Relaxed point defects in LaGaO3 (Pnma)

Each is one defect in a periodic cell, named by the atoms that it adds and removes. Nearby atoms may have rearranged, and its site needn't be the most stable one. Unless it was free, the lattice is the bulk crystal's, which may come from another functional.

One interstitial N atom (Ga16La16NO48, charge +1, atomic moments summing to 1.6 μB), loosely relaxed in r2SCAN:
81
Lattice="-11.0029 0 0 -5.5014 7.7815 5.5228 -5.5014 7.7815 -5.5228" pbc="T T T"
Ga -11.022 7.809 -5.491
O -15.013 8.052 -4.285
O -9.521 8.096 -4.223
O -6.779 8.028 -4.037
O -12.291 8.127 -3.994
O -13.681 5.834 -3.15
O -8.264 5.826 -3.153
La -16.404 9.716 -3.05
Ga -8.287 3.894 -2.761
La -10.909 9.723 -2.782
La -5.612 5.764 -2.738
La -11.101 5.872 -2.664
Ga -13.788 7.788 -2.731
Ga -8.247 7.758 -2.727
Ga -13.783 11.673 -2.725
Ga -8.236 11.65 -2.737
O -13.867 9.739 -2.346
O -8.255 9.696 -2.333
O -4.221 4.146 -1.458
O -9.754 4.169 -1.478
O -15.294 7.399 -1.495
O -9.752 7.51 -1.458
O -15.221 12.217 -1.468
O -9.708 11.921 -1.442
O -6.998 4.132 -1.255
O -12.481 4.156 -1.315
O -7.01 7.234 -1.259
O -17.942 12.015 -1.277
O -12.522 7.529 -1.232
O -12.486 11.919 -1.243
O -15.95 10.042 -0.583
N -17.039 9.402 -0.523
O -5.545 1.937 -0.366
O -11.059 1.935 -0.334
O -11.012 9.72 -0.318
La -8.139 1.947 0.016
La -2.708 1.927 -0.002
Ga -5.505 3.846 0.03
Ga -11.031 3.894 -0.029
La -13.84 5.789 -0.028
La -8.395 5.768 -0.009
Ga -5.544 7.51 0.039
Ga -11.025 7.755 0.023
Ga -11.018 11.688 0.024
Ga -16.502 11.918 0.037
La -19.361 13.638 -0.032
La -13.838 13.659 -0.012
La -13.549 9.723 0.077
La -8.391 9.725 0.071
O -11.019 5.823 0.36
O -10.981 13.615 0.359
O -5.412 5.716 0.479
O -16.522 13.721 0.482
O -15.057 8.098 1.209
O -4.024 3.526 1.318
O -9.54 3.616 1.268
O -9.567 8.005 1.317
O -15.046 11.422 1.28
O -9.563 11.427 1.324
O -12.308 3.602 1.449
O -17.772 11.317 1.404
O -6.792 3.559 1.513
O -6.762 8.014 1.501
O -12.276 8.068 1.52
O -12.267 11.38 1.522
O -13.743 5.829 2.371
O -8.164 5.821 2.372
Ga -13.798 7.775 2.746
La -16.434 9.716 2.736
Ga -19.244 11.669 2.748
La -11.12 5.895 2.78
Ga -8.255 7.752 2.763
La -10.914 9.719 2.786
La -5.613 5.78 2.858
O -13.831 9.721 3.123
O -8.298 9.715 3.102
O -15.275 7.485 4.003
O -9.746 7.518 4.059
O -12.522 7.522 4.273
O -7.004 7.507 4.259
Ga -5.514 7.756 5.496

One interstitial N atom (Ga16La16NO48, charge +3), loosely relaxed in r2SCAN:
81
Lattice="-11.0029 0 0 -5.5014 7.7815 5.5228 -5.5014 7.7815 -5.5228" pbc="T T T"
Ga -16.466 7.779 -5.489
O -9.472 8.045 -4.301
O -15.011 8.051 -4.222
O -6.709 8.011 -3.985
O -12.237 8.083 -4.037
O -13.679 5.838 -3.147
O -8.211 5.828 -3.079
La -11.172 5.842 -2.779
La -5.6 5.899 -2.791
Ga -13.749 7.791 -2.785
Ga -8.241 7.779 -2.759
La -16.395 9.763 -2.796
Ga -8.24 11.646 -2.765
La -10.849 9.667 -2.748
O -13.719 9.796 -2.48
O -8.229 9.697 -2.367
O -4.229 4.226 -1.627
O -9.86 7.626 -1.583
O -9.809 11.871 -1.575
O -9.751 4.197 -1.535
O -15.257 7.486 -1.451
O -15.329 11.931 -1.532
O -12.506 4.114 -1.264
O -12.548 7.549 -1.286
O -7.014 7.426 -1.207
O -18.048 11.956 -1.245
O -12.557 11.998 -1.217
O -6.827 4.314 -0.745
O -5.665 1.86 -0.489
O -10.976 1.939 -0.351
O -16.561 9.74 -0.4
O -11.165 9.763 -0.335
Ga -5.06 3.539 -0.165
La -8.712 6.017 -0.061
La -2.477 1.818 0.014
La -8.217 1.893 0.003
Ga -11.008 3.88 -0.011
La -13.752 5.855 -0.042
Ga -11.104 7.84 -0.029
Ga -16.539 7.852 -0.007
La -13.716 9.716 -0.046
La -8.131 9.749 0.021
Ga -16.539 11.675 -0.019
Ga -11.021 11.675 0.013
La -19.324 13.592 -0.018
La -13.93 13.639 -0.032
O -11.133 5.862 0.324
O -10.909 13.616 0.304
O -16.487 13.608 0.366
O -5.438 5.609 0.499
N -6.683 4.968 0.553
O -3.876 3.385 1.214
O -9.43 3.673 1.191
O -9.561 8.052 1.201
O -15.004 11.385 1.173
O -9.484 11.371 1.2
O -15.061 8.037 1.266
O -12.198 3.609 1.53
O -6.597 3.917 1.466
O -6.761 8.03 1.508
O -12.338 8.057 1.463
O -17.738 11.376 1.506
O -12.2 11.495 1.674
O -13.786 5.8 2.351
O -8.305 5.863 2.434
La -10.905 9.658 2.605
Ga -13.774 7.774 2.746
La -16.427 9.717 2.723
Ga -8.235 11.644 2.724
Ga -13.864 11.68 2.653
Ga -8.335 3.968 2.801
La -11.157 5.839 2.81
Ga -8.274 7.771 2.754
La -5.589 5.91 3.012
O -8.314 9.7 3.118
O -13.782 9.791 3.152
O -9.766 7.49 4.01
O -15.211 7.57 4.06
O -12.516 7.451 4.223
O -6.991 7.525 4.3
Ga -11.013 7.756 5.501

One interstitial N atom (Ga16La16NO48, charge +5), loosely relaxed in r2SCAN:
81
Lattice="-11.0029 0 0 -5.5014 7.7815 5.5228 -5.5014 7.7815 -5.5228" pbc="T T T"
Ga -16.412 7.76 -5.487
O -9.474 8.036 -4.301
O -15.002 8.008 -4.203
O -12.257 8.115 -4.103
O -6.639 7.933 -3.926
O -13.623 5.857 -3.163
O -8.228 5.84 -3.05
La -5.593 5.957 -2.854
Ga -13.773 3.93 -2.772
Ga -13.719 7.796 -2.801
La -10.845 9.626 -2.769
La -16.309 9.784 -2.771
La -11.139 5.835 -2.747
Ga -8.237 7.753 -2.718
Ga -13.875 11.787 -2.658
O -8.155 9.684 -2.473
O -13.711 9.828 -2.492
O -4.237 4.565 -1.558
O -9.853 11.741 -1.625
O -9.653 4.183 -1.491
O -9.784 7.66 -1.51
O -15.36 11.977 -1.521
O -12.478 7.549 -1.366
O -15.228 7.594 -1.418
O -12.454 4.108 -1.262
O -6.996 7.418 -1.151
O -18.106 11.957 -1.232
O -12.577 11.985 -1.213
O -6.829 4.305 -0.754
O -5.801 1.864 -0.582
Ga -4.48 3.06 -0.629
O -16.57 9.804 -0.415
O -11.214 9.74 -0.273
O -10.887 1.961 -0.247
Ga -11.107 7.819 -0.05
La -13.763 9.693 -0.068
La -8.251 1.879 -0.033
Ga -10.95 3.93 -0.005
La -13.763 5.895 -0.042
La -8.641 6.061 0.021
Ga -16.586 7.977 -0.006
La -8.207 9.805 -0.02
Ga -16.595 11.702 0.008
Ga -11.038 11.659 0.01
La -19.299 13.623 0.006
La -13.948 13.647 0.001
O -10.894 13.606 0.211
La -2.233 1.782 0.29
O -11.038 5.879 0.287
N -6.327 4.562 0.387
O -16.557 13.608 0.398
O -5.64 5.602 0.548
O -3.899 3.393 1.07
O -9.361 3.754 1.214
O -15.054 11.404 1.176
O -9.526 11.381 1.239
O -6.558 3.796 1.349
O -15.213 7.978 1.308
O -9.605 8.042 1.288
O -12.474 7.936 1.352
O -6.918 8.255 1.548
O -17.812 11.305 1.543
O -12.134 3.681 1.569
O -12.229 11.553 1.658
O -13.899 5.767 2.369
O -8.053 5.86 2.376
La -11.133 9.576 2.474
Ga -13.885 11.687 2.615
Ga -2.768 3.856 2.729
Ga -13.832 7.734 2.725
La -11.22 5.816 2.792
Ga -8.323 7.789 2.833
La -16.424 9.74 2.771
O -13.773 9.766 3.045
La -5.573 5.909 3.088
O -8.792 9.923 3.572
O -9.76 7.343 4.018
O -12.507 7.426 4.142
O -15.197 7.618 4.078
O -6.988 7.651 4.315
Ga -11.015 7.758 5.469

One interstitial N atom (Ga16La16NO48, charge -2, atomic moments summing to 0.8 μB), loosely relaxed in r2SCAN:
81
Lattice="-11.0029 0 0 -5.5014 7.7815 5.5228 -5.5014 7.7815 -5.5228" pbc="T T T"
O -9.627 8.074 -4.2
O -6.973 8.079 -4.126
O -12.279 8.108 -3.979
N -15.388 8.088 -3.753
O -13.677 5.821 -3.105
O -8.238 5.851 -3.094
La -5.539 5.967 -2.767
Ga -8.289 7.8 -2.754
La -10.946 9.726 -2.766
La -16.567 9.805 -2.756
Ga -8.25 3.911 -2.717
Ga -2.779 3.894 -2.73
La -11.115 5.88 -2.694
Ga -13.8 7.814 -2.726
Ga -13.783 11.688 -2.698
O -8.311 9.745 -2.362
O -13.702 9.784 -2.289
O -4.269 4.219 -1.485
O -9.734 11.927 -1.47
O -9.739 4.22 -1.447
O -9.715 7.514 -1.427
O -17.919 11.915 -1.367
O -15.218 12.024 -1.418
O -12.482 4.195 -1.29
O -15.17 7.379 -1.305
O -12.464 7.497 -1.279
O -6.954 7.549 -1.292
O -7.022 4.216 -1.21
O -12.515 12.015 -1.205
O -11.062 1.969 -0.382
O -5.586 1.968 -0.373
O -11.04 9.75 -0.359
O -16.556 9.749 -0.346
Ga -5.577 0.015 0.008
La -2.687 1.898 0.036
Ga -11.026 3.9 0.005
Ga -5.517 3.924 0.008
La -13.851 5.856 -0.006
La -8.333 5.882 -0.028
Ga -16.48 7.795 0.043
Ga -11.029 7.801 0.028
La -8.194 9.717 0.048
Ga -16.485 11.677 0.022
Ga -11.012 11.698 0.029
La -19.228 13.453 0.02
La -13.84 13.701 0.033
La -8.2 2.05 0.124
La -13.646 9.766 0.064
O -10.959 13.635 0.34
O -5.53 5.847 0.438
O -10.987 5.853 0.388
O -16.53 13.622 0.423
O -14.93 8.158 1.17
O -4.058 3.588 1.276
O -9.549 8.082 1.315
O -15.039 11.405 1.328
O -9.536 11.382 1.288
O -12.354 3.628 1.429
O -9.589 3.658 1.357
O -17.839 11.397 1.433
O -12.284 8.092 1.487
O -6.827 8.102 1.459
O -12.263 11.411 1.541
O -6.774 3.642 1.555
O -13.765 5.85 2.39
O -8.257 5.854 2.381
Ga -2.792 3.915 2.743
La -16.419 9.73 2.717
La -5.668 5.796 2.816
La -11.072 5.853 2.789
Ga -13.823 7.795 2.799
Ga -8.261 7.795 2.796
La -10.97 9.717 2.766
O -13.77 9.745 3.199
O -8.318 9.743 3.157
O -15.637 7.649 3.515
O -12.355 7.419 4.083
O -9.731 7.513 4.088
O -7.067 7.513 4.31
Ga -16.397 7.806 5.497
O -14.43 7.755 5.47

One interstitial N atom (Ga16La16NO48, atomic moments summing to 0.8 μB), loosely relaxed in r2SCAN:
81
Lattice="-11.0029 0 0 -5.5014 7.7815 5.5228 -5.5014 7.7815 -5.5228" pbc="T T T"
O -14.989 8.055 -4.29
O -9.488 8.13 -4.245
O -12.248 8.107 -4.009
O -6.751 8.081 -4.021
O -13.604 5.831 -3.168
O -8.246 5.834 -3.166
La -16.326 9.721 -2.941
Ga -13.733 3.903 -2.765
Ga -13.745 7.757 -2.752
La -10.89 9.733 -2.78
Ga -13.757 11.668 -2.752
La -5.635 5.776 -2.746
La -11.1 5.856 -2.686
Ga -8.237 7.798 -2.748
Ga -19.232 11.688 -2.733
O -13.815 9.709 -2.386
O -8.307 9.751 -2.33
O -15.2 7.241 -1.55
O -9.758 4.176 -1.514
O -4.238 4.162 -1.49
O -9.732 7.508 -1.476
O -15.265 12.025 -1.514
O -9.755 11.96 -1.481
O -7.008 4.151 -1.262
O -7.004 7.413 -1.27
O -18.029 12.255 -1.273
O -12.502 4.151 -1.244
O -12.49 7.521 -1.237
O -12.51 11.924 -1.249
O -17.048 10.131 -0.606
O -11.036 1.945 -0.37
O -5.526 1.949 -0.391
N -15.991 9.338 -0.41
O -10.979 9.729 -0.34
Ga -5.489 0.032 0.02
La -8.117 1.944 0.006
La -2.648 1.961 0.023
Ga -11.005 3.888 -0.011
Ga -5.498 3.861 0.012
La -13.847 5.81 -0.027
La -8.361 5.801 -0.024
Ga -5.523 7.581 0.015
Ga -11.009 7.764 0.012
La -13.601 9.709 0.049
Ga -11.019 11.686 0.008
Ga -16.551 11.888 0.005
La -13.84 13.633 -0.036
La -19.394 13.679 -0.014
La -8.348 9.719 0.069
O -10.97 5.82 0.357
O -5.498 5.755 0.44
O -11.014 13.625 0.361
O -16.398 13.709 0.46
O -9.485 3.6 1.234
O -15.052 11.369 1.222
O -3.994 3.583 1.274
O -14.971 7.959 1.302
O -9.526 8.003 1.29
O -9.55 11.446 1.302
O -12.236 3.596 1.522
O -6.757 3.56 1.511
O -12.221 8.061 1.532
O -6.769 8.101 1.477
O -17.757 11.387 1.509
O -12.274 11.384 1.504
O -13.732 5.829 2.348
O -8.165 5.827 2.377
La -16.392 9.712 2.706
La -10.921 9.729 2.747
Ga -13.785 11.671 2.739
La -5.593 5.817 2.825
La -11.119 5.887 2.777
Ga -13.753 7.764 2.765
Ga -8.241 7.774 2.76
O -13.817 9.729 3.126
O -8.328 9.727 3.118
O -15.265 7.491 4.03
O -9.739 7.503 4.037
O -12.506 7.541 4.282
O -7 7.511 4.256
Ga -5.517 7.783 5.511

One interstitial N atom (Ga16La16NO48, charge +2, atomic moments summing to 0.8 μB), loosely relaxed in r2SCAN:
81
Lattice="-11.0029 0 0 -5.5014 7.7815 5.5228 -5.5014 7.7815 -5.5228" pbc="T T T"
Ga -5.525 7.778 -5.521
O -9.524 8.126 -4.298
O -15.088 8.025 -4.156
O -6.808 8.107 -4.099
O -12.278 8.071 -4.025
O -13.704 5.838 -3.136
O -8.229 5.894 -3.143
La -5.533 5.857 -2.78
Ga -8.257 7.824 -2.82
La -10.889 9.664 -2.757
Ga -8.224 3.92 -2.745
La -11.093 5.843 -2.745
Ga -13.743 7.795 -2.726
La -16.473 9.653 -2.712
O -8.28 9.752 -2.412
Ga -13.791 11.703 -2.444
O -13.798 9.75 -2.262
O -9.73 4.204 -1.51
O -4.17 4.177 -1.499
O -9.752 7.586 -1.546
O -15.314 12.02 -1.464
O -9.745 11.959 -1.504
O -6.851 4.331 -1.432
O -15.208 7.472 -1.444
O -6.913 7.62 -1.366
O -12.496 4.168 -1.276
O -12.467 7.471 -1.265
O -18.002 11.931 -1.26
O -12.426 12.039 -1.252
O -10.933 1.968 -0.395
O -5.653 1.968 -0.419
O -11.061 9.729 -0.38
O -16.506 9.735 -0.333
La -8.241 1.497 -0.178
Ga -11.028 3.91 -0.085
Ga -5.472 3.897 -0.136
La -13.848 5.84 -0.076
La -8.303 6.07 -0.146
La -2.645 1.977 -0.008
Ga -16.485 7.773 0.006
Ga -11.002 7.778 -0.008
La -8.144 9.761 0.022
Ga -16.5 11.693 0.026
Ga -10.992 11.67 0.005
La -19.334 13.511 -0.006
La -13.842 13.693 0.022
La -13.658 9.702 0.137
O -10.891 5.809 0.38
O -5.518 5.801 0.407
O -16.458 13.645 0.397
O -10.953 13.628 0.359
N -8.187 3.755 0.64
O -9.5 8.075 1.227
O -4.146 3.56 1.296
O -15.045 8.015 1.302
O -15.001 11.42 1.276
O -9.496 11.403 1.252
O -9.35 3.591 1.362
O -7.103 3.601 1.417
O -6.787 8.048 1.448
O -12.185 3.587 1.491
O -12.242 8.022 1.494
O -17.76 11.403 1.491
O -12.264 11.389 1.464
O -13.726 5.798 2.334
O -8.213 5.815 2.382
Ga -2.758 3.887 2.745
Ga -13.743 7.717 2.701
Ga -8.258 7.765 2.748
La -16.423 9.745 2.692
La -10.891 9.745 2.692
Ga -19.235 11.669 2.748
La -11.11 5.861 2.781
La -5.571 5.894 2.817
O -13.783 9.704 3.032
O -8.279 9.724 3.118
O -9.748 7.524 4.017
O -15.174 7.519 4.08
O -12.493 7.45 4.239
O -6.964 7.531 4.226
Ga -10.987 7.789 5.511

One interstitial N atom (Ga16La16NO48, charge +4, atomic moments summing to 0.8 μB), loosely relaxed in r2SCAN:
81
Lattice="-11.0029 0 0 -5.5014 7.7815 5.5228 -5.5014 7.7815 -5.5228" pbc="T T T"
O -15.302 8.587 -4.477
O -9.537 8.003 -4.208
O -6.771 8.042 -4.09
O -12.272 8.073 -4.008
O -13.853 5.977 -3.215
O -8.196 5.82 -3.064
Ga -13.753 3.929 -2.756
La -11.083 5.883 -2.772
Ga -8.25 7.759 -2.764
Ga -8.276 3.887 -2.727
La -5.581 5.789 -2.656
La -10.85 9.728 -2.72
Ga -13.656 7.821 -2.623
Ga -13.655 11.635 -2.623
La -16.641 9.728 -2.489
O -8.243 9.728 -2.425
O -13.755 9.728 -2.347
O -15.294 7.617 -1.577
O -15.293 11.84 -1.578
O -9.802 4.208 -1.455
O -4.212 4.172 -1.48
O -9.73 7.528 -1.468
O -9.731 11.929 -1.469
O -12.551 4.361 -1.305
O -6.964 7.59 -1.279
O -17.966 11.866 -1.281
O -6.984 4.089 -1.223
O -12.468 7.456 -1.184
O -12.467 11.999 -1.185
O -11.138 1.948 -0.374
O -5.322 1.947 -0.344
O -11.036 9.728 -0.338
La -7.679 1.946 -0.114
Ga -11.179 4.182 -0.082
La -8.302 5.897 -0.063
O -16.604 9.729 -0.147
La -19.307 13.558 -0.066
Ga -11.178 15.275 -0.08
Ga -5.442 3.928 0.011
La -13.901 5.896 0.038
Ga -10.978 7.797 0.046
Ga -5.502 7.766 0.022
Ga -16.504 11.691 0.022
Ga -10.977 11.659 0.045
La -13.901 13.559 0.039
Ga -16.445 15.528 0.011
La -2.778 1.946 0.071
La -13.6 9.728 0.112
La -8.21 9.728 0.052
O -5.461 5.84 0.309
O -16.465 13.615 0.31
N -10.069 1.947 0.379
O -10.825 5.893 0.508
O -10.828 13.561 0.508
O -9.8 3.09 1.046
O -4.036 3.669 1.316
O -14.998 8.017 1.252
O -9.485 8.11 1.303
O -9.485 11.345 1.303
O -14.998 11.437 1.253
O -12.273 3.635 1.433
O -6.771 3.601 1.515
O -6.764 7.941 1.521
O -12.255 8.074 1.541
O -12.254 11.381 1.542
O -17.766 11.515 1.523
O -8.351 5.699 2.31
O -13.7 5.856 2.459
La -16.429 9.728 2.556
La -5.583 5.794 2.748
La -10.824 9.727 2.689
Ga -13.751 3.916 2.759
Ga -8.252 7.744 2.767
Ga -13.777 7.787 2.796
La -11.084 5.887 2.865
O -13.897 9.727 3.114
O -8.155 9.727 3.193
O -9.713 7.501 4.044
O -15.303 7.466 4.07
O -7.048 7.314 4.219
O -12.486 7.585 4.301

One interstitial Na atom (Ga16La16NaO48, charge +1), loosely relaxed in r2SCAN:
81
Lattice="-11.0029 0 0 -5.5014 7.7815 5.5228 -5.5014 7.7815 -5.5228" pbc="T T T"
Ga -16.486 7.764 -5.508
Ga -11.047 7.826 -5.464
O -9.408 8.122 -4.308
O -14.83 8.155 -4.341
Na -12.9 9.728 -4.055
O -6.649 8.056 -3.984
O -12.062 7.853 -3.742
O -8.23 5.87 -3.159
O -13.793 5.804 -3.094
Ga -2.757 3.884 -2.756
Ga -8.185 7.774 -2.766
La -16.298 9.726 -2.772
La -11.109 5.832 -2.718
La -5.601 5.774 -2.72
Ga -13.739 7.716 -2.678
La -10.608 9.728 -2.673
Ga -13.739 11.738 -2.677
O -8.198 9.726 -2.364
O -13.826 9.725 -2.216
O -9.752 4.025 -1.573
O -15.314 7.477 -1.579
O -15.315 11.975 -1.581
O -4.297 4.024 -1.503
O -9.751 7.544 -1.526
O -9.751 11.91 -1.527
O -7.077 4.131 -1.237
O -12.502 4.188 -1.24
O -7.012 7.451 -1.246
O -18.015 12.003 -1.248
O -12.557 7.42 -1.125
O -12.558 12.034 -1.125
La -8.587 1.945 -0.608
O -11.067 1.946 -0.436
O -16.575 9.727 -0.327
O -11.054 9.727 -0.343
O -5.834 1.946 -0.239
La -2.558 1.945 0.002
Ga -10.984 3.908 0.015
La -13.927 5.772 -0.043
La -8.323 5.819 0.011
Ga -5.501 7.746 -0.046
Ga -10.988 7.755 0.01
La -8.142 9.728 0.044
Ga -16.503 11.707 -0.047
Ga -10.989 11.698 0.01
La -19.328 13.634 0.009
La -13.928 13.68 -0.045
Ga -5.546 3.846 0.059
La -13.585 9.726 0.113
O -5.45 5.79 0.333
O -16.454 13.663 0.332
O -10.819 5.804 0.373
O -10.821 13.648 0.373
O -9.327 3.516 1.182
O -3.906 3.548 1.214
O -14.991 7.974 1.166
O -14.992 11.479 1.167
O -9.483 8.098 1.255
O -9.484 11.356 1.256
O -12.15 3.615 1.54
O -6.746 7.991 1.486
O -17.749 11.462 1.486
O -12.169 7.987 1.561
O -12.169 11.466 1.562
O -6.56 3.82 1.782
O -13.731 5.803 2.364
O -8.293 5.87 2.431
La -16.494 9.727 2.552
Ga -13.753 7.697 2.655
O -13.8 9.726 2.728
Ga -13.753 11.757 2.655
Ga -13.687 3.898 2.756
La -5.609 5.841 2.804
La -11.103 5.899 2.803
Ga -8.258 7.788 2.767
La -10.884 9.726 2.768
O -8.173 9.726 3.089
O -15.253 7.647 3.952
O -9.798 7.649 4.021
O -12.576 7.541 4.286
O -7.002 7.485 4.285

One interstitial Mg atom (Ga16La16MgO48, charge +2), loosely relaxed in r2SCAN:
81
Lattice="-11.0029 0 0 -5.5014 7.7815 5.5228 -5.5014 7.7815 -5.5228" pbc="T T T"
Ga -10.937 7.773 -5.516
O -14.874 8.003 -4.569
O -9.397 8.048 -4.297
O -12.186 8.132 -3.98
O -6.513 8.221 -3.95
O -13.774 5.915 -3.125
O -8.057 5.88 -3.144
Ga -8.255 3.92 -2.778
La -5.585 5.839 -2.754
Ga -13.836 7.842 -2.83
Ga -8.24 7.769 -2.768
Ga -13.777 3.93 -2.721
La -11.21 5.921 -2.735
La -10.808 9.721 -2.75
O -14.3 9.72 -2.622
O -8.327 9.718 -2.314
La -16.857 9.715 -2.053
O -9.82 4.281 -1.644
O -4.269 4.217 -1.512
O -15.356 7.541 -1.502
O -9.77 7.477 -1.522
O -15.353 11.898 -1.502
O -9.767 11.962 -1.521
O -12.579 7.689 -1.276
O -12.577 11.749 -1.277
O -7.005 4.114 -1.248
O -12.594 4.209 -1.187
O -7.028 7.629 -1.172
O -18.029 11.81 -1.176
O -11.051 1.937 -0.528
O -5.406 1.938 -0.4
O -10.922 9.72 -0.315
La -7.82 1.942 -0.134
Ga -11.023 4.001 -0.125
La -8.382 5.82 -0.063
La -19.384 13.617 -0.059
La -2.576 1.938 -0.002
Ga -5.435 3.884 0.006
La -13.883 5.911 -0.038
Ga -11.026 7.785 -0.007
La -13.652 9.72 0.027
Ga -11.024 11.653 -0.007
La -13.883 13.527 -0.039
Ga -5.528 7.671 0.13
O -16.595 9.72 0.115
Ga -16.531 11.767 0.128
La -8.275 9.718 0.226
O -11.046 5.866 0.343
O -11.043 13.571 0.344
O -5.496 5.777 0.397
O -16.502 13.661 0.395
O -9.371 3.659 0.951
Mg -10.277 1.942 1.202
O -3.894 3.607 1.227
O -14.94 7.967 1.204
O -14.941 11.472 1.205
O -9.516 7.978 1.279
O -9.517 11.457 1.282
O -6.683 3.527 1.543
O -12.26 8.094 1.493
O -12.261 11.345 1.492
O -12.01 3.432 1.572
O -6.755 7.924 1.615
O -17.76 11.515 1.614
O -8.273 5.744 2.396
O -13.557 5.778 2.378
La -16.36 9.72 2.64
Ga -8.334 3.816 2.693
Ga -13.756 7.739 2.746
La -10.898 9.718 2.701
Ga -13.74 3.888 2.755
La -5.708 5.738 2.791
La -11.085 5.821 2.77
Ga -8.275 7.726 2.802
O -13.839 9.72 3.072
O -8.322 9.718 3.077
O -15.319 7.375 3.881
O -9.77 7.44 4.012
O -7.092 7.447 4.337
O -12.509 7.545 4.277
Ga -5.52 7.658 5.399

One interstitial Mg atom (Ga16La16MgO48), loosely relaxed in r2SCAN:
81
Lattice="-11.0029 0 0 -5.5014 7.7815 5.5228 -5.5014 7.7815 -5.5228" pbc="T T T"
Ga -16.438 7.781 -5.458
O -9.455 8.061 -4.311
O -14.971 8.117 -4.246
O -6.715 7.959 -3.987
O -12.235 8.109 -4.019
O -13.67 5.862 -3.137
O -8.381 5.898 -3.081
La -11.253 5.872 -2.768
Ga -8.25 7.815 -2.775
La -16.409 9.725 -2.792
La -10.789 9.725 -2.787
Ga -8.316 3.938 -2.712
La -5.725 5.83 -2.652
Ga -13.814 7.82 -2.73
Ga -19.202 11.646 -2.75
Ga -13.816 11.686 -2.675
O -14.038 9.72 -2.264
O -8.159 9.696 -2.331
O -4.267 4.139 -1.764
O -10 4.158 -1.62
O -9.934 7.655 -1.6
O -9.788 11.867 -1.571
O -15.33 7.424 -1.486
O -15.292 12.06 -1.535
O -12.639 4.066 -1.177
O -7.078 7.479 -1.181
O -12.63 7.554 -1.23
O -18.035 11.977 -1.202
O -7.381 4.449 -1.121
O -12.575 12.044 -1.12
O -5.319 1.665 -0.646
O -16.529 9.767 -0.4
O -11.043 1.928 -0.309
La -8.856 6.031 -0.266
O -11.152 9.78 -0.318
Ga -5.094 3.472 -0.169
La -2.516 1.794 -0.076
Ga -11.067 3.867 0.009
La -13.929 5.82 -0.017
Ga -11.164 7.866 -0.03
La -8.082 9.735 0.044
La -13.684 9.788 0.045
Ga -16.494 11.687 -0.004
Ga -11.01 11.705 0.02
La -19.327 13.626 0.023
La -13.877 13.632 0.043
Ga -16.465 15.474 -0.04
La -8.067 1.976 0.087
Ga -16.504 7.852 0.065
O -11.186 5.881 0.276
O -16.492 13.609 0.406
O -10.847 13.63 0.371
Mg -6.688 4.83 0.684
O -5.276 6.09 0.67
O -9.424 11.377 1.124
O -3.706 3.372 1.222
O -9.468 3.725 1.172
O -9.548 8.008 1.177
O -14.968 11.431 1.231
O -14.984 8.28 1.352
O -12.283 8.066 1.524
O -6.755 8.261 1.511
O -17.707 11.422 1.544
O -12.12 3.688 1.627
O -12.202 11.534 1.639
O -6.866 3.338 1.836
O -7.898 5.798 2.071
O -13.793 5.847 2.4
La -10.84 9.712 2.565
Ga -8.201 7.7 2.676
Ga -8.234 11.634 2.713
La -11.201 5.837 2.755
Ga -13.734 7.853 2.793
La -16.366 9.772 2.774
La -5.454 5.938 3.026
O -8.345 9.658 3.075
O -13.71 9.808 3.227
O -9.625 7.244 3.933
O -15.169 7.596 4.103
O -12.474 7.416 4.241
O -6.941 7.48 4.269

One interstitial Mg atom (Ga16La16MgO48, charge +1, atomic moments summing to 0.9 μB), loosely relaxed in r2SCAN:
81
Lattice="-11.0029 0 0 -5.5014 7.7815 5.5228 -5.5014 7.7815 -5.5228" pbc="T T T"
Ga -16.453 7.782 -5.462
O -9.462 8.07 -4.33
O -14.999 8.099 -4.226
O -6.721 7.988 -3.987
O -12.25 8.068 -4.016
O -13.706 5.846 -3.119
O -8.334 5.891 -3.06
La -11.262 5.85 -2.794
Ga -8.249 7.822 -2.787
La -16.402 9.735 -2.773
La -10.83 9.695 -2.75
Ga -19.22 11.647 -2.75
Ga -8.278 3.928 -2.71
La -5.69 5.859 -2.683
Ga -13.809 7.815 -2.733
Ga -13.777 11.666 -2.702
O -13.976 9.733 -2.295
O -8.204 9.702 -2.343
O -4.284 4.171 -1.68
O -9.948 4.169 -1.603
O -9.933 7.631 -1.614
O -15.32 7.459 -1.482
O -9.767 11.876 -1.539
O -15.262 12.053 -1.539
O -12.616 4.078 -1.198
O -7.075 7.484 -1.175
O -12.608 7.56 -1.24
O -18.015 11.964 -1.224
O -12.547 12.035 -1.168
O -7.248 4.366 -1.099
O -5.486 1.769 -0.573
O -16.516 9.764 -0.384
O -11.032 1.93 -0.325
La -8.86 6.027 -0.318
O -11.143 9.773 -0.307
Ga -5.095 3.517 -0.146
La -2.502 1.819 -0.046
Ga -11.058 3.865 0.007
La -13.879 5.852 -0.011
Ga -11.152 7.861 -0.019
La -8.079 9.741 0.047
La -13.695 9.783 0.045
Ga -16.485 11.688 -0.01
Ga -11.009 11.7 0.026
La -19.318 13.614 0.017
La -13.876 13.626 0.032
Ga -16.476 15.506 -0.039
La -8.127 1.938 0.069
Ga -16.5 7.828 0.067
O -11.17 5.872 0.286
O -16.483 13.615 0.384
O -10.861 13.629 0.364
O -5.248 6.016 0.619
Mg -6.761 4.912 0.716
O -3.805 3.411 1.22
O -9.47 3.716 1.184
O -9.533 8 1.168
O -14.967 11.441 1.238
O -9.45 11.367 1.178
O -14.988 8.237 1.344
O -12.284 8.057 1.52
O -6.742 8.232 1.522
O -17.725 11.431 1.533
O -12.174 3.648 1.583
O -12.205 11.519 1.624
O -6.808 3.331 1.716
O -7.914 5.798 2.087
O -13.785 5.837 2.405
La -10.862 9.698 2.584
Ga -8.202 7.711 2.685
Ga -8.255 11.632 2.736
La -11.186 5.828 2.768
Ga -13.732 7.839 2.792
La -16.362 9.78 2.754
La -5.428 5.941 3.035
O -8.358 9.671 3.099
O -13.728 9.795 3.205
O -9.66 7.321 3.94
O -15.162 7.595 4.115
O -12.47 7.423 4.24
O -6.956 7.483 4.275
